Relaxed structures: amorphous SiO2/HfO2 with an oxide layer of 50% B and 50% Pb

Each slab has the added oxide between SiO2 below and HfO2 above. Learned potentials melted, quenched and relaxed it. DFT then relaxed only its middle, for up to 12 steps.

A slab (B4Hf24O106Pb4Si24), relaxed in r2SCAN:
162
Lattice="10.5 0 0 0 10.5 0 0 0 29" pbc="T T F"
O 0.076 7.246 5.136
O 2.615 6.814 5.312
O 3.907 4.44 5.717
O 7.717 6.801 5.666
O 5.443 2.107 5.803
O 1.752 9.341 5.778
O 6.523 4.466 5.854
Si 1.427 7.761 5.888
O 3.986 0.092 5.963
O 5.176 6.732 5.955
Si 3.738 6.014 6.145
Si 9.23 7.217 6.066
O 6.92 10.473 6.149
Si 5.208 3.607 6.28
O 9.103 8.836 6.251
Si 6.545 5.991 6.422
Si 5.449 0.635 6.482
Si 2.524 10.424 6.71
O 1.488 1.186 6.936
Si 8.323 10.082 6.919
O 9.348 0.839 7.121
O 9.539 5.99 7.11
O 10.342 3.313 7.15
O 1.266 7.563 7.505
Si 0.108 1.765 7.63
O 3.376 6.123 7.73
O 5.057 3.62 7.896
Si 10.142 4.735 7.93
O 5.37 0.556 8.102
O 6.45 5.825 8.072
O 2.964 9.984 8.229
O 7.96 9.428 8.346
O 1.083 5.178 8.541
Si 2.001 6.512 8.501
Si 5.653 4.68 8.96
Si 4.172 0.146 9.108
O 0.146 1.768 9.251
O 9.304 4.62 9.329
O 8.81 7.125 9.552
Si 8.456 8.694 9.694
O 4.587 5.494 9.94
O 2.321 7.255 9.852
O 3.501 1.307 9.986
O 6.461 3.829 10.069
O 9.887 9.312 10.141
O 4.811 9.601 10.172
Si 9.315 5.841 10.424
O 7.286 8.873 10.788
Si 0.348 1.952 10.853
O 1.715 2.789 11.133
O 0.31 6.113 11.121
Si 1.684 6.96 11.301
Si 5.768 9.037 11.348
Si 3.145 2.032 11.392
Si 4.516 6.09 11.447
O 0.616 0.51 11.551
O 9.559 2.656 11.564
O 4.357 3.076 11.591
Si 5.863 3.611 11.568
O 8.305 5.559 11.616
Si 0.123 9.482 11.573
O 5.257 7.498 11.658
O 1.336 8.426 11.891
O 2.969 6.2 12.025
O 6.907 2.635 12.284
O 5.552 5.087 12.319
O 3.057 1.141 12.71
O 9.503 9.188 12.691
O 5.799 9.788 12.745
Si 8.463 2.529 12.763
Pb 7.497 6.433 13.338
O 8.654 1.104 13.462
O 8.484 3.822 13.787
Si 9.199 10.126 14.006
B 3.203 1.246 14.104
O 4.392 0.915 14.634
O 7.944 9.427 14.708
Hf 6.09 10.384 14.693
O 0.098 10.306 14.759
O 2.17 1.671 14.884
B 9.26 4.066 14.912
O 10.188 3.209 15.288
O 9.03 5.362 15.413
O 6.879 1.405 15.738
Pb 0.937 6.725 15.745
Hf 0.511 1.474 15.939
Pb 4.471 7.071 16.091
O 5.611 9.113 16.135
B 8.69 6.217 16.508
O 9.345 7.422 16.535
O 9.129 0.75 16.572
O 2.571 8.098 16.601
B 7.833 1.328 16.792
Pb 5.788 3.39 16.992
O 7.721 5.823 17.367
O 0.755 0.065 17.64
O 7.851 2.521 17.575
O 3.756 2.507 17.687
O 0.837 2.601 17.659
O 3.8 5.254 17.693
O 0.998 5.518 17.654
O 7.374 0.214 17.845
Hf 9.275 9.512 17.872
O 4.013 10.247 18.088
Hf 2.325 3.834 18.19
Hf 5.87 9.383 18.186
O 5.23 7.485 18.304
Hf 2.212 9.241 18.264
O 0.255 8.272 18.601
O 7.734 8.338 18.744
O 5.817 2.48 19.338
Hf 7.564 6.428 19.297
Hf 4.067 1.386 19.394
Hf 0.533 1.491 19.423
Hf 4.074 6.263 19.402
Hf 0.717 6.503 19.38
O 2.569 7.648 19.449
Hf 7.669 1.631 19.459
O 9.36 10.498 19.656
O 9.403 2.546 19.807
O 2.318 2.559 19.779
O 9.352 5.722 19.795
O 2.223 0.015 19.909
O 2.315 5.143 19.888
O 5.903 5.417 19.884
O 5.811 10.445 19.929
O 7.593 1.194 21.549
O 0.6 6.446 21.533
O 4.083 6.447 21.534
O 7.593 6.441 21.531
O 0.597 1.199 21.552
O 4.087 1.199 21.552
O 0.595 3.917 21.745
O 4.095 3.918 21.745
O 7.595 3.912 21.735
O 0.598 9.171 21.735
O 4.093 9.171 21.735
O 7.595 9.167 21.728
Hf 2.345 5.034 22.023
Hf 5.846 5.028 22.019
Hf 9.345 5.028 22.019
Hf 2.345 10.29 22.032
Hf 5.845 10.284 22.027
Hf 9.346 10.284 22.028
Hf 0.595 2.447 23.139
Hf 4.095 2.448 23.138
Hf 7.595 2.445 23.135
Hf 0.597 7.694 23.119
Hf 4.093 7.696 23.12
Hf 7.595 7.693 23.114
O 5.845 1.149 23.505
O 9.345 1.147 23.507
O 2.344 1.152 23.515
O 2.344 6.402 23.498
O 5.843 6.4 23.485
O 9.346 6.397 23.487
O 5.847 8.84 23.546
O 9.344 8.837 23.544
O 2.345 3.596 23.558
O 5.848 3.594 23.557
O 9.341 3.592 23.556
O 2.345 8.844 23.551

A slab (B4Hf24O106Pb4Si24), relaxed in r2SCAN:
162
Lattice="10.5 0 0 0 10.5 0 0 0 29" pbc="T T F"
O 3.533 9.895 5.125
O 1.272 0.677 5.213
O 3.287 2.171 5.18
O 3.229 7.18 5.474
O 9.991 2.781 5.567
Si 2.821 0.724 5.728
O 2.45 4.68 5.691
O 9.232 0.253 5.917
O 5.011 3.895 5.868
Si 0.002 1.269 5.974
O 7.404 2.807 6.024
Si 3.462 3.5 6.087
Si 3.416 8.642 6.155
Si 2.376 6.126 6.385
Si 8.826 3.444 6.495
O 0.836 6.633 6.547
O 8.62 5.064 6.594
Si 6.089 3.212 6.872
O 1.993 8.897 6.951
O 7.237 9.408 7.042
O 4.726 8.61 7.088
Si 8.752 9.887 7.216
O 3.221 0.674 7.334
O 6.768 6.92 7.288
O 9.786 8.64 7.388
O 0.48 1.343 7.534
Si 0.744 7.982 7.478
O 5.498 1.942 7.694
O 3.233 3.182 7.686
Si 7.53 5.58 7.71
Si 6.188 8.374 7.706
O 6.457 4.384 7.923
O 3.021 6.167 7.9
O 9.069 2.975 8.037
Si 3.953 1.817 8.235
O 8.807 0.345 8.535
Si 9.789 1.639 8.594
O 1.023 7.542 9.018
O 8.315 5.91 9.076
Si 2.474 6.813 9.314
O 6.121 8.465 9.329
O 3.537 7.945 9.68
O 4 1.465 9.786
O 10.401 1.895 10.04
Pb 8.873 7.657 10.182
Si 4.911 8.3 10.427
O 2.197 5.885 10.58
O 4.704 9.71 11.127
Si 4.105 0.721 11.24
Si 0.068 2.726 11.417
O 1.465 3.593 11.363
O 5.297 7.075 11.411
O 9.173 3.583 11.547
O 6.672 4.786 11.451
O 2.581 0.672 11.753
Si 2.345 4.878 11.842
O 8.958 6.261 11.79
Si 8.247 4.862 11.896
O 3.997 4.81 12.048
Si 5.427 5.612 12.113
O 5.083 1.481 12.246
O 0.296 1.619 12.577
Si 1.763 1.099 13.089
O 1.725 5.324 13.267
O 7.987 4.766 13.632
O 7.118 0.379 13.696
Si 5.709 1.084 13.733
O 5.896 5.925 13.665
O 1.615 10.229 13.952
O 2.552 2.098 14.057
O 10.133 3.818 14.07
O 5.859 2.648 14.37
B 8.847 3.921 14.429
B 7.061 5.716 14.358
Si 0.714 4.976 14.546
O 4.591 0.338 14.648
O 10.318 6.22 14.913
B 1.168 9.349 14.941
O 10.423 8.9 14.984
Pb 3.749 4.017 15.117
Pb 8.89 0.357 15.236
O 8.254 3.241 15.401
O 7.473 6.185 15.512
O 1.566 4.334 15.735
Hf 2.954 0.731 15.817
Si 6.671 2.904 15.761
O 2.14 9.12 15.888
O 8.021 8.903 16.006
Hf 9.376 7.463 16.15
O 1.05 1.18 16.321
O 6.757 1.508 16.525
O 5.988 4.173 16.481
Pb 5.911 8.922 16.562
O 3.379 2.464 16.731
Hf 1.223 2.863 17.343
O 10.164 4 17.607
O 0.262 7.782 17.642
O 3.397 10.369 17.713
O 8.616 6.579 17.824
O 8.956 0.36 17.927
Hf 7 5.347 17.876
Hf 2.115 8.687 17.934
O 3.199 7.056 18.012
O 6.026 7.205 18.115
O 7.738 3.477 18.35
Hf 7.291 1.345 18.462
O 2.439 4.105 18.537
O 6.115 10.171 18.633
O 0.46 2.066 19.141
O 5.525 2.07 19.261
O 5.534 5.061 19.266
B 2.012 5.151 19.324
Hf 9.489 3.62 19.405
Hf 4.555 6.998 19.421
Hf 9.751 7.121 19.443
O 1.08 9.487 19.403
Hf 4.378 0.244 19.459
Hf 10.057 0.205 19.561
Hf 4.237 3.512 19.563
O 0.787 5.615 19.558
O 3.685 8.841 19.917
O 8.597 5.444 20.026
O 8.903 8.858 20.004
O 3.188 1.836 20.065
O 8.535 1.798 20.088
O 3.154 5.502 20.095
O 4.538 0.139 21.668
O 9.79 0.129 21.682
O 4.539 3.636 21.668
O 9.791 3.631 21.684
O 4.54 7.138 21.664
O 9.791 7.133 21.685
O 2.011 0.133 21.863
O 7.263 0.142 21.874
O 2.014 3.636 21.866
O 7.265 3.639 21.873
O 2.011 7.136 21.861
O 7.267 7.14 21.873
Hf 3.131 1.885 22.149
Hf 3.13 5.388 22.148
Hf 3.13 8.886 22.146
Hf 8.382 1.889 22.169
Hf 8.382 5.388 22.169
Hf 8.381 8.891 22.167
Hf 0.549 0.131 23.262
Hf 5.79 0.141 23.256
Hf 0.551 3.632 23.263
Hf 5.792 3.64 23.256
Hf 0.549 7.133 23.263
Hf 5.792 7.14 23.253
O 4.5 1.892 23.624
O 9.759 1.882 23.637
O 4.499 5.393 23.623
O 9.754 5.381 23.642
O 4.499 8.89 23.62
O 9.754 8.889 23.64
O 1.701 1.882 23.681
O 6.942 1.892 23.691
O 1.697 5.387 23.681
O 6.939 5.39 23.686
O 1.698 8.88 23.681
O 6.939 8.892 23.687

A slab (B4Hf24O106Pb4Si24), relaxed in r2SCAN:
162
Lattice="10.5 0 0 0 10.5 0 0 0 29" pbc="T T F"
O 6.418 1.572 5.221
O 6.151 4.342 5.247
O 4.098 6.416 5.223
O 1.29 6.825 5.267
O 8.534 3.008 5.394
O 9.166 7.465 5.367
O 7.341 9.453 5.528
O 0.769 2.7 5.793
Si 6.956 3.012 5.791
O 6.619 6.899 5.799
O 4.811 10.078 5.787
O 10.021 4.987 5.856
Si 5.498 5.743 5.855
Si 6.309 0.128 5.981
Si 10.364 6.546 5.997
Si 2.75 7.057 5.962
Si 7.791 7.989 6.081
Si 9.867 3.431 6.202
O 2.774 8.665 6.192
O 2.642 0.963 6.251
Si 3.431 10.082 6.615
Si 2.055 2.389 6.75
O 3.116 3.634 6.77
O 6.863 2.955 7.424
O 5.06 5.32 7.361
O 2.64 6.227 7.355
O 6.517 0.387 7.566
O 10.346 6.828 7.608
Si 3.524 4.917 7.714
O 8.091 8.083 7.689
O 9.66 3.035 7.777
O 3.594 10.123 8.222
O 1.585 2.335 8.308
Si 6.589 1.735 8.451
Si 9.029 7.041 8.528
O 8.13 5.674 8.702
Si 0.194 2.789 8.998
O 5.202 2.077 9.203
O 3.371 4.666 9.283
O 7.684 1.434 9.605
Si 3.365 9.82 9.783
O 0.181 4.162 9.881
O 10.355 1.588 10.016
O 9.507 7.574 9.97
O 5.875 4.679 10.074
Si 7.271 5.453 10.068
O 1.785 9.569 10.119
O 4.157 8.484 10.284
O 6.831 6.97 10.454
Si 4.327 4.769 10.583
O 3.743 0.63 10.703
Si 4.761 1.888 10.761
O 7.162 9.633 10.899
Si 7.425 0.728 11.052
O 8.268 4.6 11.056
O 4.146 3.299 11.325
Si 9.888 4.434 11.286
O 3.998 6.145 11.388
Si 6.945 8.158 11.531
O 6.078 1.446 11.635
Si 10.243 1.505 11.627
Si 9.737 7.382 11.568
Si 1.471 9.493 11.718
Si 4.046 7.767 11.796
O 10.329 5.891 11.859
O 8.749 0.931 11.973
O 0.263 8.493 12.07
O 0.93 0.505 12.15
O 10.234 3.078 12.173
O 8.318 7.732 12.338
O 5.57 8.152 12.406
O 2.814 8.781 12.373
O 3.96 7.144 13.8
O 2.332 5.447 14.4
O 9.441 5.338 14.587
B 3.054 6.613 14.667
O 0.13 0.152 14.769
Pb 9.292 2.933 15.121
Pb 5.698 5.129 15.233
B 10.154 6.141 15.229
Pb 4.883 8.745 15.219
Pb 8.828 9.026 15.163
B 1.238 0.164 15.348
B 2.251 4.455 15.374
O 7.675 0.295 15.718
O 1.13 3.768 15.726
O 0.239 7.129 15.798
O 7.366 3.815 15.871
O 2.955 7.248 15.912
O 6.492 7.276 15.877
O 2.341 0.159 15.986
O 3.306 4.269 16.245
O 8.787 2.192 17.488
O 8.421 8.819 17.519
Hf 7.414 0.348 17.622
O 5.799 5.329 17.62
Hf 1.655 7.268 17.556
O 0.558 9.097 17.625
O 5.898 9.26 17.645
O 6.14 1.998 17.711
O 0.557 5.466 17.72
O 8.338 5.642 17.727
Hf 1.903 3.931 17.822
Hf 7.087 7.256 17.832
O 1.124 1.968 17.87
Hf 7.391 3.771 17.867
Hf 1.916 0.055 18.09
O 3.021 8.713 18.291
O 2.915 5.923 18.479
O 3.602 3.493 18.915
O 3.628 0.541 18.977
O 8.806 0.309 19.188
Hf 9.993 2.077 19.183
Hf 4.617 5.331 19.198
Hf 9.736 8.958 19.224
Hf 4.725 9.211 19.216
Hf 4.934 2.035 19.277
Hf 9.747 5.599 19.264
O 8.78 3.768 19.441
O 5.669 7.273 19.481
O 0.678 7.33 19.584
O 8.563 7.316 19.563
O 0.772 0.2 19.737
O 6.057 0.275 19.747
O 0.803 3.791 19.689
O 6.062 3.784 19.705
O 4.828 2.03 21.345
O 10.078 2.03 21.348
O 4.828 5.532 21.345
O 10.078 5.531 21.347
O 4.829 9.03 21.344
O 10.078 9.029 21.346
O 2.105 2.027 21.547
O 7.357 2.03 21.543
O 2.106 5.527 21.545
O 7.357 5.529 21.542
O 2.106 9.028 21.544
O 7.356 9.03 21.541
Hf 0.995 0.276 21.832
Hf 6.245 0.281 21.829
Hf 0.994 3.777 21.833
Hf 6.245 3.78 21.828
Hf 0.993 7.277 21.832
Hf 6.244 7.279 21.827
Hf 3.581 2.027 22.932
Hf 8.83 2.028 22.932
Hf 3.581 5.526 22.932
Hf 8.831 5.529 22.932
Hf 3.582 9.026 22.931
Hf 8.829 9.029 22.931
O 4.878 0.279 23.301
O 10.127 0.278 23.305
O 4.877 3.779 23.3
O 10.126 3.78 23.306
O 4.878 7.28 23.303
O 10.127 7.279 23.306
O 2.436 0.276 23.357
O 7.685 0.28 23.354
O 2.436 3.777 23.36
O 7.685 3.78 23.355
O 2.438 7.277 23.357
O 7.686 7.28 23.354

A slab (B4Hf24O106Pb4Si24), relaxed in r2SCAN:
162
Lattice="10.5 0 0 0 10.5 0 0 0 29" pbc="T T F"
O 2.559 4.74 5.147
O 5.259 4.156 5.217
O 4.433 6.752 5.161
O 10.474 4.151 5.484
Si 4.066 5.213 5.595
O 2.59 8.597 5.594
O 5.955 1.586 5.702
O 5.133 9.379 5.657
O 7.864 3.404 5.895
O 10.284 9.016 5.872
Si 4.122 8.143 6
Si 6.244 3.152 6.081
Si 1.242 4.993 6.099
O 0.971 6.608 6.13
O 7.634 10.082 6.158
Si 6.064 0.06 6.315
Si 1.165 8.214 6.301
Si 9.262 3.897 6.559
Si 8.955 9.348 6.797
O 3.843 5.244 7.194
O 9.126 5.378 7.201
O 8.441 7.936 7.371
O 5.896 3.523 7.627
O 4.256 7.725 7.598
O 1.379 4.453 7.65
O 5.434 0.229 7.815
O 9.848 2.943 7.774
O 1.408 8.662 7.834
O 6.817 6.023 7.975
O 9.446 10.3 8.011
Si 8.358 6.497 8.051
Si 3.867 6.323 8.388
Si 0.545 3.571 8.748
Si 6.134 4.733 8.688
O 7.337 1.036 9.219
O 2.511 6.567 9.162
Si 1.711 7.963 9.233
Si 5.758 0.704 9.299
Si 8.75 0.28 9.403
O 4.854 5.501 9.39
O 1.443 2.505 9.594
O 8.659 6.446 9.634
O 0.314 7.524 9.826
O 4.917 1.965 9.885
O 7.071 4.184 9.88
O 0.05 4.685 9.855
O 9.643 1.369 10.184
O 2.525 8.955 10.177
Si 10.087 6.17 10.329
O 5.447 9.974 10.313
O 8.495 9.561 10.471
Si 1.704 2.089 11.171
Si 4.644 2.406 11.449
O 1.945 0.513 11.52
Si 7.1 4.137 11.515
O 3.085 2.817 11.619
Si 9.404 1.92 11.702
Si 2.389 9.464 11.695
O 8.263 3.025 11.853
O 5.613 3.587 11.907
O 10.26 6.333 11.922
Si 5.276 10.067 11.923
O 0.383 2.506 12.049
Si 8.306 9.664 12.089
O 5.047 1.109 12.357
O 7.423 5.444 12.352
O 3.895 9.298 12.359
O 1.277 8.606 12.511
O 6.711 9.532 12.524
O 8.903 0.616 12.569
O 9.132 8.516 12.85
Si 0.017 7.612 12.952
Pb 6.274 6.647 13.859
Pb 9.699 4.91 14.366
O 0.208 6.928 14.358
O 5.356 4.72 14.653
O 1.194 1.842 14.993
O 1.758 4.173 15.142
B 2.083 2.791 15.381
B 5.992 3.933 15.394
O 7.992 6.235 15.362
Pb 1.784 10.294 15.461
Pb 8.339 0.146 15.895
O 3.187 2.572 16.142
O 6.726 3.171 16.085
O 10.232 9.578 16.14
O 7.075 8.225 16.246
B 7.964 7.168 16.345
B 1.3 4.633 16.366
O 10.451 4.526 16.564
O 2.078 4.95 17.435
O 8.711 7.122 17.558
O 8.51 1.882 17.834
O 1.722 10.045 17.793
O 5.014 4.55 17.867
O 4.872 9.831 17.882
O 5.031 2.039 18.03
O 8.34 4.477 18.037
O 4.848 7.337 18.037
O 1.501 7.51 17.971
Hf 10.308 8.723 18.041
O 8.333 9.702 17.989
O 1.355 2.373 18.085
Hf 3.355 3.285 18.061
Hf 10.01 3.299 18.211
Hf 6.499 8.648 18.234
Hf 6.653 3.368 18.268
Hf 3.222 8.666 18.416
Hf 1.481 0.85 19.439
Hf 4.923 5.879 19.443
Hf 1.527 6.001 19.381
Hf 8.494 5.965 19.417
Hf 4.936 0.705 19.488
Hf 8.434 0.653 19.494
O 10.359 4.83 19.5
O 10.293 10.109 19.503
O 3.168 4.798 19.639
O 6.638 10.074 19.733
O 6.666 4.843 19.762
O 6.847 7.357 19.777
O 10.121 7.366 19.805
O 3.192 10.063 19.84
O 3.224 2.092 19.853
O 6.799 2.096 19.903
O 10.109 2.085 19.932
O 3.172 7.337 19.952
O 1.461 0.957 21.567
O 4.959 0.958 21.567
O 8.463 0.957 21.567
O 1.459 6.208 21.565
O 4.961 6.209 21.565
O 8.462 6.208 21.564
O 1.461 3.483 21.759
O 4.961 3.483 21.761
O 8.458 3.484 21.759
O 1.46 8.735 21.757
O 4.96 8.735 21.76
O 8.46 8.734 21.759
Hf 3.21 2.368 22.049
Hf 6.709 2.369 22.05
Hf 10.209 2.368 22.048
Hf 3.21 7.62 22.047
Hf 6.71 7.62 22.048
Hf 10.209 7.619 22.047
Hf 1.461 4.954 23.148
Hf 4.961 4.955 23.148
Hf 8.46 4.955 23.148
Hf 1.46 10.204 23.149
Hf 4.961 10.205 23.15
Hf 8.461 10.204 23.15
O 3.21 0.998 23.525
O 6.71 0.997 23.524
O 10.211 0.999 23.524
O 3.209 6.249 23.521
O 6.712 6.248 23.521
O 10.209 6.249 23.521
O 3.21 3.808 23.574
O 6.71 3.807 23.577
O 10.209 3.807 23.571
O 3.209 9.057 23.573
O 6.711 9.056 23.575
O 10.211 9.056 23.573

A slab (B4Hf24O106Pb4Si24), relaxed in r2SCAN:
162
Lattice="10.5 0 0 0 10.5 0 0 0 29" pbc="T T F"
O 8.712 0.802 5.167
O 3.571 0.845 5.334
O 0.924 1.578 5.281
O 3.072 6.178 5.322
O 9.361 3.34 5.409
O 2.744 3.464 5.422
O 8.337 8.736 5.608
O 6.132 10.405 5.565
Si 9.87 1.815 5.746
O 0.664 5.128 5.73
O 8.807 6.131 5.818
O 4.128 8.732 5.792
Si 2.43 1.911 5.851
Si 7.721 10.218 5.91
Si 2.249 4.91 5.971
Si 4.583 10.281 6.091
Si 9.651 4.77 6.152
Si 3.612 7.319 6.379
Si 8.448 7.494 6.648
O 9.931 1.533 7.35
O 4.711 6.505 7.257
O 7.008 7.413 7.342
O 2.352 7.602 7.388
O 2.51 1.845 7.478
O 7.852 10.403 7.523
O 2.392 4.998 7.596
O 4.439 0.126 7.694
O 9.295 4.494 7.725
O 9.434 7.773 7.926
O 7.606 2.42 8.019
O 6.715 4.896 8.107
Si 6.062 6.389 8.117
Si 8.604 1.15 8.204
Si 2.115 6.365 8.427
Si 3.667 1.329 8.496
Si 7.96 3.932 8.477
O 4.771 2.489 8.872
O 0.701 6.45 9.167
Si 9.97 7.462 9.379
O 3.209 6.572 9.59
O 5.942 6.87 9.648
O 9.116 0.762 9.674
O 3.08 0.558 9.801
O 8.344 3.917 10.041
O 10.387 8.893 9.96
Si 4.537 3.213 10.414
O 8.908 6.774 10.373
O 3 3.705 10.616
Si 9.956 10.291 10.649
O 0.438 3.964 10.689
O 5.454 4.523 10.682
Si 5.682 6.097 11.041
O 0.885 0.337 11.145
Si 2.987 7.082 11.107
Si 2.415 10.316 11.087
Si 9.429 3.714 11.243
O 2.566 8.666 11.151
Si 1.786 4.347 11.505
O 4.915 2.169 11.613
O 1.947 5.986 11.73
O 4.438 6.821 11.803
Si 8.561 6.378 11.906
O 8.992 9.967 11.894
O 9.173 2.367 12.031
O 6.95 6.289 12.024
O 9.162 4.946 12.311
O 3.096 0.412 12.421
Si 4.474 1.15 12.816
O 5.63 10.489 12.826
O 9.236 7.485 12.894
O 1.705 3.701 12.973
Si 8.775 9.016 13.155
O 7.218 8.912 13.432
B 5.968 9.421 13.585
Pb 7.821 2.302 13.744
O 4.445 1.818 14.278
O 9.575 9.658 14.426
O 5.184 8.789 14.53
O 9.704 2.988 14.841
Hf 1.195 3.814 14.853
B 0.382 9.469 14.936
O 1.288 10.453 15.028
O 6.318 3.837 15.421
O 0.703 5.555 15.389
O 0.629 8.229 15.441
O 3.023 3.989 15.562
O 8.277 5.953 15.594
B 5.97 8.351 15.613
B 9.877 2.144 15.909
Hf 4.562 2.963 15.957
O 6.933 9.174 16.04
Hf 9.921 6.805 16.222
O 5.653 7.118 16.182
Pb 2.966 7.543 16.197
O 8.857 1.348 16.322
O 0.688 2.285 16.425
Hf 6.707 5.407 16.576
Hf 1.853 0.542 16.88
O 3.383 9.645 17.038
Hf 8.309 10.058 17.179
O 3.642 1.782 17.413
O 8.905 8.132 17.538
O 0.108 10.237 17.514
O 5.049 4.139 17.666
O 0.148 6.36 18.045
O 6.26 0.017 18.236
O 7.679 5.624 18.356
O 2.808 7.066 18.489
Hf 4.177 0.039 18.757
O 2.12 0.309 19.008
O 8.615 0.039 19.092
O 2.167 4.276 19.13
Pb 5.15 6.907 19.055
Hf 3.97 3.454 19.26
Hf 8.893 6.96 19.317
Pb 8.902 3.316 19.408
Hf 1.496 6.034 19.487
Hf 0.217 10.354 19.523
O 7.347 8.143 19.832
O 4.7 1.637 19.996
O 4.874 9.092 20.023
O 9.997 5.257 20.129
O 10.274 8.436 20.1
Hf 6.947 9.972 20.052
O 10.255 1.662 20.173
O 4.757 4.984 20.167
O 3.35 3.322 21.745
O 8.604 3.34 21.745
O 8.607 6.84 21.744
O 3.355 6.811 21.751
O 3.349 10.334 21.755
O 8.602 10.329 21.753
O 0.627 3.333 21.947
O 5.879 3.331 21.933
O 0.634 6.834 21.944
O 5.88 6.827 21.934
O 5.874 10.332 21.949
O 0.628 10.33 21.959
Hf 4.758 1.583 22.235
Hf 10.015 1.583 22.238
Hf 4.759 5.077 22.229
Hf 10.015 5.086 22.23
Hf 4.766 8.577 22.233
Hf 10.015 8.581 22.242
Hf 2.099 3.329 23.334
Hf 7.343 3.335 23.325
Hf 2.098 6.825 23.336
Hf 7.348 6.831 23.326
Hf 2.099 10.329 23.343
Hf 7.346 10.333 23.333
O 3.389 1.582 23.711
O 8.635 1.589 23.699
O 3.388 5.069 23.705
O 8.635 5.09 23.696
O 3.39 8.573 23.699
O 8.638 8.582 23.709
O 0.948 1.583 23.768
O 6.196 1.588 23.758
O 0.945 5.083 23.763
O 6.194 5.082 23.755
O 0.95 8.575 23.773
O 6.199 8.579 23.757

A slab (B4Hf24O106Pb4Si24), relaxed in r2SCAN:
162
Lattice="10.5 0 0 0 10.5 0 0 0 29" pbc="T T F"
O 4.519 5.859 5.158
O 6.736 7.377 5.297
O 4.384 8.617 5.26
O 4.951 3.143 5.492
O 8.844 5.83 5.635
O 5.227 0.574 5.694
Si 5.155 7.275 5.681
O 8.979 3.137 5.834
O 2.621 10.382 5.947
O 0.638 4.596 6.091
Si 4.517 4.554 6.149
Si 8.043 7.101 6.232
Si 4.161 9.939 6.166
O 8.569 0.456 6.34
O 9.036 8.365 6.294
O 1.422 2.11 6.402
Si 9.541 4.578 6.351
Si 5.426 1.963 6.509
O 3.075 4.313 6.842
Si 8.461 1.982 6.856
Si 1.598 0.597 6.982
Si 1.624 3.633 6.956
O 6.899 2.22 7.075
Si 9.264 9.726 7.13
O 0.322 10.137 7.175
O 5.689 4.797 7.256
O 5.017 7.252 7.307
O 7.51 6.721 7.729
O 4.37 9.854 7.806
O 4.508 1.939 7.863
O 9.303 4.631 7.984
Si 6.006 6.187 8.028
O 9.339 2.092 8.237
O 2.257 0.732 8.461
O 1.1 3.578 8.509
Si 3.866 0.668 8.647
O 8.564 9.489 8.598
Si 10.008 3.449 8.869
O 5.597 6.259 9.572
O 9.595 7.007 9.834
Si 8.731 8.442 9.929
O 4.326 0.56 10.155
O 9.919 4.125 10.337
O 7.302 7.936 10.512
O 6.588 3.141 10.72
Si 9.539 5.652 10.805
Pb 2.867 8.586 10.861
Si 6.147 6.871 10.973
O 9.448 9.388 11.031
O 7.982 5.448 11.16
Si 4.106 1.004 11.73
O 8.126 1.094 11.695
Si 6.879 4.405 11.747
O 3.343 2.401 11.818
O 5.101 7.922 11.762
Si 6.883 2.066 11.963
O 5.807 5.585 11.988
O 10.311 5.975 12.125
O 5.612 1.146 12.348
O 3.302 10.24 12.333
Si 9.06 10.384 12.264
O 1.522 7.916 12.434
O 2.356 5.428 12.497
O 10.402 0.522 12.883
Si 1.142 6.423 12.916
O 7.176 3.367 12.964
O 0.737 3.039 13.127
Hf 2.6 3.612 13.194
B 5.344 7.974 13.161
O 8.241 9.551 13.378
O 6.649 7.85 13.582
Si 0.033 1.83 13.931
O 4.343 7.966 14.045
B 7.757 8.499 14.101
Pb 2.197 9.307 14.317
O 4.191 3.365 14.432
O 0.797 6.426 14.51
O 9.207 2.146 14.691
O 1.258 1.351 14.942
O 2.5 4.679 15.209
O 8.397 8.126 15.239
B 3.899 4.406 15.254
O 4.702 5.22 15.917
Si 1.645 5.957 15.871
Pb 7.864 0.831 16.047
Hf 5.015 7.297 15.96
O 2.706 7.205 16.126
O 6.869 6.563 16.19
B 7.914 7.399 16.348
O 5.803 9.07 16.362
Si 1.083 0.812 16.491
O 2.411 10.338 16.562
O 10.264 10.369 16.615
O 0.777 5.275 17.06
O 0.951 2.084 17.535
Pb 6.428 3.863 17.515
O 8.498 7.598 17.583
O 8.523 2.374 17.742
O 6.008 1.19 17.873
O 8.333 4.97 17.859
O 4.533 7.604 17.942
O 0.958 7.821 17.97
Hf 2.738 8.895 18.026
Hf 9.944 3.883 18.08
O 7.994 10.048 18.148
Hf 9.921 9.285 18.429
Hf 6.036 9.389 18.387
O 4.139 10.103 18.819
O 1.389 10.099 18.911
O 2.86 5.382 19.288
O 6.236 5.428 19.268
Hf 8.124 6.425 19.343
Hf 7.911 1.247 19.436
Hf 4.819 1.4 19.513
O 10.019 5.38 19.541
Hf 1.193 6.482 19.46
Hf 1.076 1.432 19.556
Hf 4.53 6.39 19.566
O 9.744 0.329 19.728
O 6.486 7.893 19.794
O 2.93 2.27 19.861
O 10.081 2.847 19.856
O 2.846 7.892 19.918
O 9.738 7.903 19.931
O 6.403 2.725 19.954
O 6.347 0.09 20.098
O 1.148 1.511 21.594
O 4.64 1.509 21.596
O 8.135 1.509 21.596
O 1.145 6.767 21.569
O 4.638 6.763 21.573
O 8.136 6.764 21.57
O 1.145 4.038 21.779
O 4.64 4.036 21.79
O 8.141 4.035 21.785
O 1.147 9.294 21.767
O 4.65 9.292 21.77
O 8.145 9.293 21.768
Hf 2.897 8.175 22.049
Hf 9.896 8.178 22.048
Hf 2.892 2.92 22.081
Hf 6.39 2.921 22.083
Hf 9.893 2.923 22.077
Hf 6.395 8.174 22.052
Hf 1.148 0.254 23.172
Hf 4.647 0.254 23.174
Hf 8.145 0.253 23.173
Hf 1.144 5.516 23.158
Hf 4.64 5.516 23.165
Hf 8.142 5.515 23.16
O 9.894 1.549 23.547
O 2.89 6.807 23.527
O 6.39 6.808 23.528
O 9.892 6.808 23.519
O 2.894 1.548 23.556
O 6.39 1.55 23.557
O 2.889 4.365 23.602
O 6.393 4.368 23.6
O 9.895 4.368 23.594
O 2.898 9.604 23.586
O 6.399 9.605 23.591
O 9.897 9.605 23.586
